Relaxed surfaces of Sr2NiScPO3 (P4/nmm)

Miller indices refer to the conventional cell with roughly a = 4.0 Å, c = 15.1 Å. A slab's termination, or an adsorbate's site, needn't be the most stable one. Unless it was free, the lattice is the bulk crystal's, which may come from another functional.

A (001) slab (2 Ni, 6 O, 2 P, 2 Sc and 4 Sr atoms), relaxed in RPBE:
16
Lattice="4.101 0 0 0 4.101 0 0 0 28.7785" pbc="T T F"
O 3.076 3.076 7.712
Sr 1.025 1.025 8.031
Sc 3.076 3.076 9.679
O 3.076 1.025 10.033
O 1.025 3.076 10.033
Sr 1.025 1.025 11.649
P 3.076 3.076 13.359
Ni 3.076 1.025 14.389
Ni 1.025 3.076 14.389
P 1.025 1.025 15.419
Sr 3.076 3.076 17.129
O 3.076 1.025 18.746
O 1.025 3.076 18.746
Sc 1.025 1.025 19.1
Sr 3.076 3.076 20.747
O 1.025 1.025 21.067

A (001) slab with N added as an adsorbate (1 N, 4 Ni, 12 O, 4 P, 4 Sc and 8 Sr atoms), relaxed in RPBE with the first 22 atoms held:
33
Lattice="4.101 4.101 0 -4.101 4.101 0 0 0 28.7785" pbc="T T F"
O -1.025 3.076 6.462
O 3.076 3.076 6.462
Sr 1.025 1.025 6.781
Sr 1.025 5.126 6.781
Sc -1.025 3.076 8.429
Sc 3.076 3.076 8.429
O -1.025 1.025 8.783
O -3.076 3.076 8.783
O 1.025 3.076 8.783
O -1.025 5.126 8.783
Sr 1.025 1.025 10.399
Sr 1.025 5.126 10.399
P -1.025 3.076 12.109
P 3.076 3.076 12.109
Ni -1.025 1.025 13.139
Ni -3.076 3.076 13.139
Ni 1.025 3.076 13.139
Ni -1.025 5.126 13.139
P 1.025 1.025 14.169
P 1.025 5.126 14.169
Sr -1.025 3.076 15.879
Sr 3.076 3.076 15.879
O 1.025 3.079 17.289
O 1.025 7.162 17.265
O -1.003 1.013 17.487
O -1.048 5.114 17.487
Sc 1.025 5.154 17.795
Sc 1.025 1.027 17.885
Sr -0.871 3.203 19.591
Sr 2.921 3.203 19.591
O 1.025 4.914 19.738
N 1.025 1.606 19.987
O -3.076 4.288 19.963

A (001) slab with N added as an adsorbate (1 N, 4 Ni, 12 O, 4 P, 4 Sc and 8 Sr atoms), relaxed in RPBE with the first 22 atoms held:
33
Lattice="4.101 4.101 0 -4.101 4.101 0 0 0 28.7785" pbc="T T F"
O -1.025 3.076 6.462
O 3.076 3.076 6.462
Sr 1.025 1.025 6.781
Sr 1.025 5.126 6.781
Sc -1.025 3.076 8.429
Sc 3.076 3.076 8.429
O -1.025 1.025 8.783
O -3.076 3.076 8.783
O 1.025 3.076 8.783
O -1.025 5.126 8.783
Sr 1.025 1.025 10.399
Sr 1.025 5.126 10.399
P -1.025 3.076 12.109
P 3.076 3.076 12.109
Ni -1.025 1.025 13.139
Ni -3.076 3.076 13.139
Ni 1.025 3.076 13.139
Ni -1.025 5.126 13.139
P 1.025 1.025 14.169
P 1.025 5.126 14.169
Sr -1.025 3.076 15.879
Sr 3.076 3.076 15.879
O 3.081 5.118 17.239
O 1.017 7.182 17.239
O 1.022 3.067 17.627
O -1.034 5.123 17.627
Sc 0.992 0.992 17.714
Sc 1.073 5.174 17.854
O 0.662 0.662 19.748
Sr 3.038 3.038 19.659
Sr -1.009 3.092 19.807
O 1.323 5.424 19.77
N 1.451 1.451 20.614

A (001) slab with N added as an adsorbate (1 N, 4 Ni, 12 O, 4 P, 4 Sc and 8 Sr atoms), relaxed in RPBE with the first 22 atoms held:
33
Lattice="4.101 4.101 0 -4.101 4.101 0 0 0 28.7785" pbc="T T F"
O -1.025 3.076 6.462
O 3.076 3.076 6.462
Sr 1.025 1.025 6.781
Sr 1.025 5.126 6.781
Sc -1.025 3.076 8.429
Sc 3.076 3.076 8.429
O -1.025 1.025 8.783
O -3.076 3.076 8.783
O 1.025 3.076 8.783
O -1.025 5.126 8.783
Sr 1.025 1.025 10.399
Sr 1.025 5.126 10.399
P -1.025 3.076 12.109
P 3.076 3.076 12.109
Ni -1.025 1.025 13.139
Ni -3.076 3.076 13.139
Ni 1.025 3.076 13.139
Ni -1.025 5.126 13.139
P 1.025 1.025 14.169
P 1.025 5.126 14.169
Sr -1.025 3.076 15.879
Sr 3.076 3.076 15.879
O 1.025 3.083 17.373
O -1.018 5.126 17.373
O 3.069 5.126 17.373
O 1.025 7.17 17.373
Sc 1.025 1.025 17.641
Sc 1.025 5.126 17.821
O 1.025 1.025 19.617
O 1.025 5.126 19.811
Sr -1.025 3.076 19.857
Sr 3.076 3.076 19.857
N 1.025 1.025 21.038

A (001) slab (4 Ni, 12 O, 4 P, 4 Sc and 8 Sr atoms), relaxed in RPBE with the first 22 atoms held:
32
Lattice="4.101 4.101 0 -4.101 4.101 0 0 0 28.7785" pbc="T T F"
O -1.025 3.076 6.462
O 3.076 3.076 6.462
Sr 1.025 1.025 6.781
Sr 1.025 5.126 6.781
Sc -1.025 3.076 8.429
Sc 3.076 3.076 8.429
O -1.025 1.025 8.783
O -3.076 3.076 8.783
O 1.025 3.076 8.783
O -1.025 5.126 8.783
Sr 1.025 1.025 10.399
Sr 1.025 5.126 10.399
P -1.025 3.076 12.109
P 3.076 3.076 12.109
Ni -1.025 1.025 13.139
Ni -3.076 3.076 13.139
Ni 1.025 3.076 13.139
Ni -1.025 5.126 13.139
P 1.025 1.025 14.169
P 1.025 5.126 14.169
Sr -1.025 3.076 15.879
Sr 3.076 3.076 15.879
O -3.076 3.077 17.387
O -1.025 1.026 17.495
O -1.025 5.127 17.495
O 1.025 3.078 17.598
Sc 1.025 1.031 17.845
Sc 1.025 5.127 17.846
Sr -1.212 3.081 19.506
Sr -0.838 7.181 19.506
O -3.076 4.832 19.802
O 1.025 5.427 19.802

A (001) slab with O added as an adsorbate (4 Ni, 13 O, 4 P, 4 Sc and 8 Sr atoms), relaxed in RPBE with the first 22 atoms held:
33
Lattice="4.101 4.101 0 -4.101 4.101 0 0 0 28.7785" pbc="T T F"
O -1.025 3.076 6.462
O 3.076 3.076 6.462
Sr 1.025 1.025 6.781
Sr 1.025 5.126 6.781
Sc -1.025 3.076 8.429
Sc 3.076 3.076 8.429
O -1.025 1.025 8.783
O -3.076 3.076 8.783
O 1.025 3.076 8.783
O -1.025 5.126 8.783
Sr 1.025 1.025 10.399
Sr 1.025 5.126 10.399
P -1.025 3.076 12.109
P 3.076 3.076 12.109
Ni -1.025 1.025 13.139
Ni -3.076 3.076 13.139
Ni 1.025 3.076 13.139
Ni -1.025 5.126 13.139
P 1.025 1.025 14.169
P 1.025 5.126 14.169
Sr -1.025 3.076 15.879
Sr 3.076 3.076 15.879
O -1.024 1.025 17.405
O -1.017 5.126 17.359
O 1.029 3.104 17.611
O 1.029 7.149 17.611
Sc -3.043 5.126 17.835
Sc 1.014 5.126 17.913
Sr -0.891 2.943 19.523
Sr -0.891 7.31 19.523
O 0.817 1.025 19.78
O 0.222 5.126 19.978
O 1.708 5.126 20.028

A (001) slab with O added as an adsorbate (4 Ni, 13 O, 4 P, 4 Sc and 8 Sr atoms), relaxed in RPBE with the first 22 atoms held:
33
Lattice="4.101 4.101 0 -4.101 4.101 0 0 0 28.7785" pbc="T T F"
O -1.025 3.076 6.462
O 3.076 3.076 6.462
Sr 1.025 1.025 6.781
Sr 1.025 5.126 6.781
Sc -1.025 3.076 8.429
Sc 3.076 3.076 8.429
O -1.025 1.025 8.783
O -3.076 3.076 8.783
O 1.025 3.076 8.783
O -1.025 5.126 8.783
Sr 1.025 1.025 10.399
Sr 1.025 5.126 10.399
P -1.025 3.076 12.109
P 3.076 3.076 12.109
Ni -1.025 1.025 13.139
Ni -3.076 3.076 13.139
Ni 1.025 3.076 13.139
Ni -1.025 5.126 13.139
P 1.025 1.025 14.169
P 1.025 5.126 14.169
Sr -1.025 3.076 15.879
Sr 3.076 3.076 15.879
O 3.073 5.115 17.312
O 1.014 7.174 17.312
Sc 0.993 0.993 17.73
O 1.01 3.057 17.659
O -1.044 5.111 17.659
Sc 1.055 5.156 17.859
Sr 3.048 3.048 19.609
Sr -1.057 3.044 19.684
O 0.703 0.703 19.77
O 1.297 5.398 19.781
O 1.523 1.523 20.714

A (001) slab with CO added as an adsorbate (1 C, 4 Ni, 13 O, 4 P, 4 Sc and 8 Sr atoms), relaxed in RPBE with the first 22 atoms held:
34
Lattice="4.101 4.101 0 -4.101 4.101 0 0 0 28.7785" pbc="T T F"
O -1.025 3.076 6.462
O 3.076 3.076 6.462
Sr 1.025 1.025 6.781
Sr 1.025 5.126 6.781
Sc -1.025 3.076 8.429
Sc 3.076 3.076 8.429
O -1.025 1.025 8.783
O -3.076 3.076 8.783
O 1.025 3.076 8.783
O -1.025 5.126 8.783
Sr 1.025 1.025 10.399
Sr 1.025 5.126 10.399
P -1.025 3.076 12.109
P 3.076 3.076 12.109
Ni -1.025 1.025 13.139
Ni -3.076 3.076 13.139
Ni 1.025 3.076 13.139
Ni -1.025 5.126 13.139
P 1.025 1.025 14.169
P 1.025 5.126 14.169
Sr -1.025 3.076 15.879
Sr 3.076 3.076 15.879
O -1.026 5.121 17.357
O -3.078 3.083 17.467
O 1.026 3.083 17.467
O -1.026 1.042 17.575
Sc 1.024 1.033 17.833
Sc 1.024 5.135 17.833
Sr -1.027 3.271 19.494
Sr -1.027 6.999 19.568
O -2.775 5.128 19.786
O 0.721 5.129 19.787
C 3.02 3.701 22.537
O 2.981 4.083 23.614

A (001) slab with CO added as an adsorbate (1 C, 4 Ni, 13 O, 4 P, 4 Sc and 8 Sr atoms), relaxed in RPBE with the first 22 atoms held:
34
Lattice="4.101 4.101 0 -4.101 4.101 0 0 0 28.7785" pbc="T T F"
O -1.025 3.076 6.462
O 3.076 3.076 6.462
Sr 1.025 1.025 6.781
Sr 1.025 5.126 6.781
Sc -1.025 3.076 8.429
Sc 3.076 3.076 8.429
O -1.025 1.025 8.783
O -3.076 3.076 8.783
O 1.025 3.076 8.783
O -1.025 5.126 8.783
Sr 1.025 1.025 10.399
Sr 1.025 5.126 10.399
P -1.025 3.076 12.109
P 3.076 3.076 12.109
Ni -1.025 1.025 13.139
Ni -3.076 3.076 13.139
Ni 1.025 3.076 13.139
Ni -1.025 5.126 13.139
P 1.025 1.025 14.169
P 1.025 5.126 14.169
Sr -1.025 3.076 15.879
Sr 3.076 3.076 15.879
O -1.025 1.028 17.482
O -3.073 3.076 17.482
O 1.023 3.076 17.482
O -1.025 5.124 17.482
Sc 1.025 1.025 17.842
Sc 1.025 5.126 17.842
Sr -1.025 3.076 19.485
Sr 3.076 3.076 19.529
O 1.025 1.025 19.806
O 1.025 5.126 19.806
O 3.076 3.076 22.655
C 3.076 3.076 23.799

A (001) slab with CO added as an adsorbate (1 C, 4 Ni, 13 O, 4 P, 4 Sc and 8 Sr atoms), relaxed in RPBE with the first 22 atoms held:
34
Lattice="4.101 4.101 0 -4.101 4.101 0 0 0 28.7785" pbc="T T F"
O -1.025 3.076 6.462
O 3.076 3.076 6.462
Sr 1.025 1.025 6.781
Sr 1.025 5.126 6.781
Sc -1.025 3.076 8.429
Sc 3.076 3.076 8.429
O -1.025 1.025 8.783
O -3.076 3.076 8.783
O 1.025 3.076 8.783
O -1.025 5.126 8.783
Sr 1.025 1.025 10.399
Sr 1.025 5.126 10.399
P -1.025 3.076 12.109
P 3.076 3.076 12.109
Ni -1.025 1.025 13.139
Ni -3.076 3.076 13.139
Ni 1.025 3.076 13.139
Ni -1.025 5.126 13.139
P 1.025 1.025 14.169
P 1.025 5.126 14.169
Sr -1.025 3.076 15.879
Sr 3.076 3.076 15.879
O -1.025 5.123 17.369
O -3.075 3.077 17.478
O 1.024 3.077 17.478
O -1.025 1.03 17.584
Sc 1.024 1.026 17.837
Sc 1.026 5.127 17.837
Sr -1.025 3.263 19.5
Sr -1.025 6.986 19.545
O -2.772 5.124 19.791
O 0.721 5.124 19.791
O 3.076 3.298 22.64
C 3.076 3.358 23.784

A (001) slab with H added as an adsorbate (1 H, 4 Ni, 12 O, 4 P, 4 Sc and 8 Sr atoms), relaxed in RPBE with the first 22 atoms held:
33
Lattice="4.101 4.101 0 -4.101 4.101 0 0 0 28.7785" pbc="T T F"
O -1.025 3.076 6.462
O 3.076 3.076 6.462
Sr 1.025 1.025 6.781
Sr 1.025 5.126 6.781
Sc -1.025 3.076 8.429
Sc 3.076 3.076 8.429
O -1.025 1.025 8.783
O -3.076 3.076 8.783
O 1.025 3.076 8.783
O -1.025 5.126 8.783
Sr 1.025 1.025 10.399
Sr 1.025 5.126 10.399
P -1.025 3.076 12.109
P 3.076 3.076 12.109
Ni -1.025 1.025 13.139
Ni -3.076 3.076 13.139
Ni 1.025 3.076 13.139
Ni -1.025 5.126 13.139
P 1.025 1.025 14.169
P 1.025 5.126 14.169
Sr -1.025 3.076 15.879
Sr 3.076 3.076 15.879
O -1.015 5.058 17.504
O 1.114 3.102 17.611
O 0.93 7.18 17.639
Sc 1.017 5.138 17.725
O -1.049 1.141 17.758
Sc 1.013 1.042 17.891
Sr -1.122 3.223 19.509
Sr -1.11 7.061 19.506
O -2.752 5.146 19.827
O 0.764 5.124 19.94
H 1.04 5.128 20.878

A (001) slab with OH added as an adsorbate (1 H, 4 Ni, 13 O, 4 P, 4 Sc and 8 Sr atoms), relaxed in RPBE with the first 22 atoms held:
34
Lattice="4.101 4.101 0 -4.101 4.101 0 0 0 28.7785" pbc="T T F"
O -1.025 3.076 6.462
O 3.076 3.076 6.462
Sr 1.025 1.025 6.781
Sr 1.025 5.126 6.781
Sc -1.025 3.076 8.429
Sc 3.076 3.076 8.429
O -1.025 1.025 8.783
O -3.076 3.076 8.783
O 1.025 3.076 8.783
O -1.025 5.126 8.783
Sr 1.025 1.025 10.399
Sr 1.025 5.126 10.399
P -1.025 3.076 12.109
P 3.076 3.076 12.109
Ni -1.025 1.025 13.139
Ni -3.076 3.076 13.139
Ni 1.025 3.076 13.139
Ni -1.025 5.126 13.139
P 1.025 1.025 14.169
P 1.025 5.126 14.169
Sr -1.025 3.076 15.879
Sr 3.076 3.076 15.879
O -1.022 1.025 17.017
O -3.077 3.079 17.251
O 1.024 3.073 17.251
O -1.029 5.126 17.544
Sc 0.963 1.025 17.786
Sc 1.088 5.126 17.783
O 0.544 1.025 19.684
O 1.47 5.126 19.672
Sr -1.004 3.085 19.881
Sr -1.004 7.167 19.881
O -1.124 5.126 21.325
H -2.037 5.126 21.659

A (001) slab with OH added as an adsorbate (1 H, 4 Ni, 13 O, 4 P, 4 Sc and 8 Sr atoms), relaxed in RPBE with the first 22 atoms held:
34
Lattice="4.101 4.101 0 -4.101 4.101 0 0 0 28.7785" pbc="T T F"
O -1.025 3.076 6.462
O 3.076 3.076 6.462
Sr 1.025 1.025 6.781
Sr 1.025 5.126 6.781
Sc -1.025 3.076 8.429
Sc 3.076 3.076 8.429
O -1.025 1.025 8.783
O -3.076 3.076 8.783
O 1.025 3.076 8.783
O -1.025 5.126 8.783
Sr 1.025 1.025 10.399
Sr 1.025 5.126 10.399
P -1.025 3.076 12.109
P 3.076 3.076 12.109
Ni -1.025 1.025 13.139
Ni -3.076 3.076 13.139
Ni 1.025 3.076 13.139
Ni -1.025 5.126 13.139
P 1.025 1.025 14.169
P 1.025 5.126 14.169
Sr -1.025 3.076 15.879
Sr 3.076 3.076 15.879
O 1.038 3.082 17.163
O 3.077 5.1 17.238
O 1.012 7.184 17.177
O -1.025 5.137 17.28
Sc 1.028 1.044 17.764
Sc 1.024 5.139 17.764
O -3.109 4.948 19.723
O 1.061 4.927 19.719
Sr 3.088 3.53 19.86
Sr -1.027 4.085 20.544
O -0.935 6.148 21.841
H -1.456 6.311 22.639

A (001) slab (4 Ni, 12 O, 4 P, 4 Sc and 8 Sr atoms), relaxed in RPBE with the first 22 atoms held:
32
Lattice="4.101 4.101 0 -4.101 4.101 0 0 0 28.7785" pbc="T T F"
O -1.025 3.076 6.462
O 3.076 3.076 6.462
Sr 1.025 1.025 6.781
Sr 1.025 5.126 6.781
Sc -1.025 3.076 8.429
Sc 3.076 3.076 8.429
O -1.025 1.025 8.783
O -3.076 3.076 8.783
O 1.025 3.076 8.783
O -1.025 5.126 8.783
Sr 1.025 1.025 10.399
Sr 1.025 5.126 10.399
P -1.025 3.076 12.109
P 3.076 3.076 12.109
Ni -1.025 1.025 13.139
Ni -3.076 3.076 13.139
Ni 1.025 3.076 13.139
Ni -1.025 5.126 13.139
P 1.025 1.025 14.169
P 1.025 5.126 14.169
Sr -1.025 3.076 15.879
Sr 3.076 3.076 15.879
O -3.077 3.081 17.465
O 1.026 3.082 17.464
O -1.025 5.111 17.508
O 3.076 5.111 17.509
Sc 1.025 1.047 17.84
Sc 1.025 5.147 17.84
Sr -1.026 3.303 19.518
Sr 3.075 3.303 19.517
O -3.075 4.946 19.81
O 1.024 4.946 19.81

A (001) slab with OH added as an adsorbate (1 H, 4 Ni, 13 O, 4 P, 4 Sc and 8 Sr atoms), relaxed in RPBE with the first 22 atoms held:
34
Lattice="4.101 4.101 0 -4.101 4.101 0 0 0 28.7785" pbc="T T F"
O -1.025 3.076 6.462
O 3.076 3.076 6.462
Sr 1.025 1.025 6.781
Sr 1.025 5.126 6.781
Sc -1.025 3.076 8.429
Sc 3.076 3.076 8.429
O -1.025 1.025 8.783
O -3.076 3.076 8.783
O 1.025 3.076 8.783
O -1.025 5.126 8.783
Sr 1.025 1.025 10.399
Sr 1.025 5.126 10.399
P -1.025 3.076 12.109
P 3.076 3.076 12.109
Ni -1.025 1.025 13.139
Ni -3.076 3.076 13.139
Ni 1.025 3.076 13.139
Ni -1.025 5.126 13.139
P 1.025 1.025 14.169
P 1.025 5.126 14.169
Sr -1.025 3.076 15.879
Sr 3.076 3.076 15.879
O -1.028 1.028 17.033
O 1.025 3.076 17.108
O -3.062 3.065 17.33
O -1.032 5.13 17.546
Sc 0.953 1.042 17.763
Sc 1.081 5.089 17.802
O 0.757 1.391 19.657
O 1.475 5.006 19.7
Sr -1.13 2.949 19.907
Sr -1.33 6.792 20.046
O -1.081 4.828 21.528
H -0.304 4.825 22.11

A (001) slab (4 Ni, 12 O, 4 P, 4 Sc and 8 Sr atoms), relaxed in RPBE with the first 22 atoms held:
32
Lattice="4.101 4.101 0 -4.101 4.101 0 0 0 28.7785" pbc="T T F"
O -1.025 3.076 6.462
O 3.076 3.076 6.462
Sr 1.025 1.025 6.781
Sr 1.025 5.126 6.781
Sc -1.025 3.076 8.429
Sc 3.076 3.076 8.429
O -1.025 1.025 8.783
O -3.076 3.076 8.783
O 1.025 3.076 8.783
O -1.025 5.126 8.783
Sr 1.025 1.025 10.399
Sr 1.025 5.126 10.399
P -1.025 3.076 12.109
P 3.076 3.076 12.109
Ni -1.025 1.025 13.139
Ni -3.076 3.076 13.139
Ni 1.025 3.076 13.139
Ni -1.025 5.126 13.139
P 1.025 1.025 14.169
P 1.025 5.126 14.169
Sr -1.025 3.076 15.879
Sr 3.076 3.076 15.879
O -1.023 1.031 17.428
O 1.032 3.077 17.426
O -3.065 3.07 17.548
O -1.029 5.139 17.554
Sc -3.084 5.114 17.841
Sc 1.014 5.116 17.841
Sr -1.032 2.856 19.517
Sr 2.862 3.067 19.508
O 0.945 1.282 19.803
O 1.284 5.047 19.803

A (001) slab (2 Ni, 6 O, 2 P, 2 Sc and 4 Sr atoms), relaxed in r2SCAN:
16
Lattice="4.0324 0 0 0 4.0324 0 0 0 28.5393" pbc="T T F"
O 3.024 3.024 7.717
Sr 1.008 1.008 8.031
Sc 3.024 3.024 9.663
O 3.024 1.008 10.005
O 1.008 3.024 10.005
Sr 1.008 1.008 11.581
P 3.024 3.024 13.257
Ni 3.024 1.008 14.27
Ni 1.008 3.024 14.27
P 1.008 1.008 15.283
Sr 3.024 3.024 16.958
O 3.024 1.008 18.534
O 1.008 3.024 18.534
Sc 1.008 1.008 18.877
Sr 3.024 3.024 20.509
O 1.008 1.008 20.822

A (110) slab (8 Ni, 24 O, 8 P, 8 Sc and 16 Sr atoms), relaxed in r2SCAN:
64
Lattice="5.7027 0 0 0 15.2449 0 0 0 26.8054" pbc="T T F"
O 1.739 4.486 8.02
O 1.113 10.759 8.02
Ni 4.277 0 8.167
Sr 2.719 2.602 9.01
Sr 0.133 12.643 9.01
Sc 0.174 4.662 9.141
Sc 2.677 10.583 9.141
P 0.038 0.933 9.291
Sr 2.9 6.293 9.281
Sr 5.654 8.952 9.281
P 2.813 14.312 9.291
O 5.609 6.564 9.453
O 2.945 8.681 9.453
O 4.139 4.143 10.264
O 4.415 11.102 10.264
Ni 1.426 0 10.739
O 1.297 4.266 10.715
O 1.554 10.979 10.715
Ni 4.277 0 10.765
Sr 5.696 2.674 11.954
Sc 2.894 4.519 11.957
Sr 0.024 6.284 12.018
O 2.888 6.503 11.99
O 5.666 8.742 11.99
Sr 2.828 8.961 12.018
Sc 5.66 10.726 11.957
Sr 2.858 12.571 11.954
P 2.857 1.099 12.05
P 5.697 14.146 12.05
O 4.406 4.24 13.292
O 4.148 11.005 13.292
Ni 1.426 0 13.388
Ni 4.277 0 13.418
O 1.555 4.24 13.514
O 1.296 11.005 13.514
P 0.006 1.099 14.755
Sc 0.043 4.519 14.849
Sr 2.875 6.284 14.788
O 0.036 6.503 14.816
O 2.815 8.742 14.816
Sr 5.679 8.961 14.788
Sc 2.808 10.726 14.849
P 2.845 14.146 14.755
Sr 2.844 2.674 14.851
Sr 0.007 12.571 14.851
Ni 1.426 0 16.04
Ni 4.277 0 16.066
O 4.148 4.266 16.091
O 4.406 10.979 16.091
O 1.288 4.143 16.542
O 1.564 11.102 16.542
O 2.758 6.564 17.353
O 0.093 8.681 17.353
P 2.89 0.933 17.514
Sr 0.048 6.293 17.524
Sr 2.803 8.952 17.524
P 5.664 14.312 17.514
Sc 3.026 4.662 17.665
Sc 5.528 10.583 17.665
Sr 5.57 2.602 17.795
Sr 2.984 12.643 17.795
Ni 1.426 0 18.639
O 4.59 4.486 18.786
O 3.964 10.759 18.786

A (100) slab (6 Ni, 18 O, 6 P, 6 Sc and 12 Sr atoms), relaxed in r2SCAN:
48
Lattice="4.0324 0 0 0 15.2449 0 0 0 25.4811" pbc="T T F"
O 3.024 4.514 7.513
P 1.008 0.582 7.599
Sc 1.008 4.91 7.649
O 3.024 10.974 7.703
Sr 1.008 12.54 7.713
Sr 1.008 9.118 8.077
Ni 3.024 15.177 8.061
O 1.008 6.781 8.176
Sr 3.024 2.741 9.389
O 1.008 4.225 9.523
Sr 3.024 6.398 9.7
Ni 1.008 15.098 9.704
O 3.024 8.844 9.826
Sc 3.024 10.845 9.815
O 1.008 11.11 9.779
P 3.024 14.082 9.908
P 1.008 0.981 11.647
O 3.024 4.244 11.557
Sc 1.008 4.573 11.584
O 1.008 6.562 11.733
Sr 1.008 9.013 11.843
Ni 3.024 15.24 11.832
O 3.024 11.038 11.872
Sr 1.008 12.575 11.913
Ni 1.008 0.005 13.649
Sr 3.024 2.67 13.568
O 1.008 4.207 13.609
Sr 3.024 6.232 13.638
O 3.024 8.683 13.748
P 3.024 14.263 13.834
Sc 3.024 10.672 13.898
O 1.008 11.001 13.924
P 1.008 1.163 15.573
O 3.024 4.135 15.702
Sc 1.008 4.4 15.667
O 1.008 6.401 15.656
Ni 3.024 0.147 15.777
Sr 1.008 8.847 15.781
O 3.024 11.02 15.958
Sr 1.008 12.504 16.092
O 3.024 8.463 17.305
Ni 1.008 0.067 17.42
Sr 3.024 6.127 17.404
Sr 3.024 2.705 17.768
O 1.008 4.271 17.778
Sc 3.024 10.335 17.832
P 3.024 14.663 17.882
O 1.008 10.731 17.968

A (111) slab (8 Ni, 24 O, 8 P, 8 Sc and 16 Sr atoms), relaxed in r2SCAN with the first 25 atoms held:
64
Lattice="5.7027 0 0 2.8514 15.5093 0 0 0 26.611" pbc="T T F"
Ni 4.277 13.937 11.284
Ni 7.128 13.937 11.284
O 5.703 7.217 11.478
Sr 2.851 7.515 11.534
Sc 5.703 9.164 11.842
O 1.426 2.606 12.066
O 4.277 2.606 12.066
Sr 2.851 11.028 12.191
P 5.703 12.675 12.499
P 2.851 14.674 12.873
Sr 2.851 0.811 13.181
O 4.277 9.234 13.306
O 7.128 9.234 13.306
Sc 5.703 2.676 13.529
Sr 2.851 4.325 13.838
O 5.703 4.623 13.894
Ni 4.277 13.412 14.087
Ni 7.128 13.412 14.087
O 2.851 6.693 14.281
Sr 5.703 6.991 14.336
Sc 2.851 8.64 14.645
O 1.426 2.082 14.869
O 4.277 2.082 14.869
Sr 5.703 10.504 14.994
P 2.851 12.151 15.302
Sc 5.664 3.688 8.024
O 4.604 9.904 7.954
O 5.432 5.576 8.162
Sr 2.912 5.399 8.566
Sr 5.738 7.96 8.839
Ni 4.204 14.508 8.752
Ni 7.153 14.483 8.753
O 2.641 7.672 8.964
Sc 3.011 9.617 9.018
O 4.277 3.147 9.181
O 1.396 3.396 9.223
Sr 5.604 11.628 9.273
P 2.834 13.186 9.664
P 5.686 15.252 10.062
O 6.987 9.849 10.28
Sr 5.687 1.292 10.395
O 4.133 9.653 10.618
Sc 2.851 3.109 10.714
O 2.971 5.093 11.046
Sr 5.663 4.818 11.213
P 5.829 14.238 15.585
O 7.013 8.717 15.984
Sr 5.721 0.356 16.15
O 4.172 8.741 16.327
Sc 2.87 2.223 16.416
O 2.676 4.195 16.41
Ni 4.456 12.916 16.51
Sr 5.795 3.658 16.726
O 5.549 6.167 16.829
Ni 7.033 12.876 16.942
Sr 2.917 6.409 17.005
Sc 5.868 7.981 17.433
O 1.477 1.487 17.63
O 4.273 1.525 17.645
Sr 2.719 10.011 17.862
P 5.338 12.065 18.284
P 3.124 13.116 18.29
O 1.716 8.004 18.578
Sr 2.861 0.031 18.699

A (102) slab (6 Ni, 18 O, 6 P, 6 Sc and 12 Sr atoms), relaxed in r2SCAN:
48
Lattice="4.0324 0 0 0 17.2467 0 0 0 25.5791" pbc="T T F"
Sr 1.008 5.054 7.948
P 1.008 14.333 7.997
O 1.008 2.407 8.115
O 1.008 10.299 8.127
Sr 3.024 11.418 8.499
Sc 3.024 2.491 8.565
Ni 3.024 14.65 8.691
O 3.024 4.341 9.226
O 1.008 6.908 9.17
Sc 1.008 8.921 9.474
Sr 1.008 17.135 9.559
O 3.024 9.186 9.916
O 3.024 1.343 10.108
Ni 1.008 14 10.218
Sr 3.024 6.668 10.629
P 3.024 14.91 10.819
Sr 1.008 3.108 11.427
P 1.008 12.128 11.438
O 1.008 8.255 11.698
Ni 3.024 12.992 11.928
O 1.008 0.529 11.977
Sc 3.024 0.669 12.254
Sr 3.024 9.701 12.276
O 1.008 5.23 12.644
O 3.024 2.588 12.935
Sc 1.008 7.149 13.325
Sr 1.008 15.364 13.303
O 3.024 7.29 13.602
Ni 1.008 12.073 13.651
O 3.024 16.811 13.881
P 3.024 12.937 14.141
Sr 3.024 4.711 14.152
P 1.008 10.155 14.76
Sr 1.008 1.15 14.95
Ni 3.024 11.065 15.361
O 1.008 6.476 15.471
O 1.008 15.879 15.663
Sr 3.024 7.93 16.02
Sc 3.024 16.144 16.106
O 3.024 0.911 16.409
O 1.008 3.477 16.353
Ni 1.008 10.416 16.888
Sc 1.008 5.327 17.014
Sr 1.008 13.648 17.08
O 3.024 5.411 17.464
O 3.024 14.767 17.452
Sr 3.024 2.764 17.631
P 3.024 10.732 17.582

A (112) slab (8 Ni, 24 O, 8 P, 8 Sc and 16 Sr atoms), relaxed in r2SCAN with the first 24 atoms held:
64
Lattice="5.7027 0 0 0 16.2766 0 0 0 25.9628" pbc="T T F"
Sr 0 10.259 11.035
Sr 0 3.372 11.503
O 2.851 3.656 11.61
P 2.851 11.828 11.622
O 1.426 8.299 11.824
O 4.277 8.299 11.824
O 1.426 0.985 12.133
O 4.277 0.985 12.133
O 0 5.628 12.347
P 0 13.732 12.335
Sr 2.851 5.912 12.453
Sr 2.851 15.302 12.922
Sc 0 7.483 13.041
Ni 1.426 12.281 13.314
Ni 4.277 12.281 13.314
Sc 0 0.801 13.586
Sr 2.851 9.26 13.706
Sr 2.851 2.373 14.174
O 0 2.657 14.28
P 0 10.829 14.293
O 1.426 7.3 14.495
O 4.277 7.3 14.495
O 1.426 16.262 14.803
O 4.277 16.262 14.803
P 0 12.181 7.536
Sc 0 9.696 7.821
Sc 0 2.797 8.334
Sr 2.851 11.369 8.48
Ni 1.18 13.73 8.621
Ni 4.523 13.73 8.621
O 0 4.596 8.988
O 1.414 9.327 9.042
O 4.289 9.327 9.042
Sr 2.851 4.327 9.199
O 1.415 2.123 9.392
O 4.288 2.123 9.392
P 2.851 14.718 9.604
O 2.851 6.539 9.903
Sr 0 6.769 10.038
Sr 0 0.006 10.251
Sc 2.851 8.427 10.349
Sc 2.851 1.75 10.943
Ni 1.517 13.318 10.893
Ni 4.185 13.318 10.893
O 2.851 4.632 14.682
P 2.851 12.942 14.877
Sr 0 4.674 15.562
Sc 2.851 6.33 15.657
Ni 1.595 11.391 15.713
Ni 4.107 11.391 15.713
Sr 0 14.422 15.784
Sc 2.851 16.204 16.355
O 2.851 1.848 16.696
Sr 0 7.762 16.671
Sr 0 1.25 16.984
O 1.484 6.006 17.058
O 4.219 6.006 17.058
P 2.851 10.506 17.223
P 0 11.049 17.183
O 1.463 15.216 17.449
O 4.24 15.216 17.449
O 0 3.386 17.626
Sr 2.851 4.046 17.789
Sr 2.851 13.7 18.33
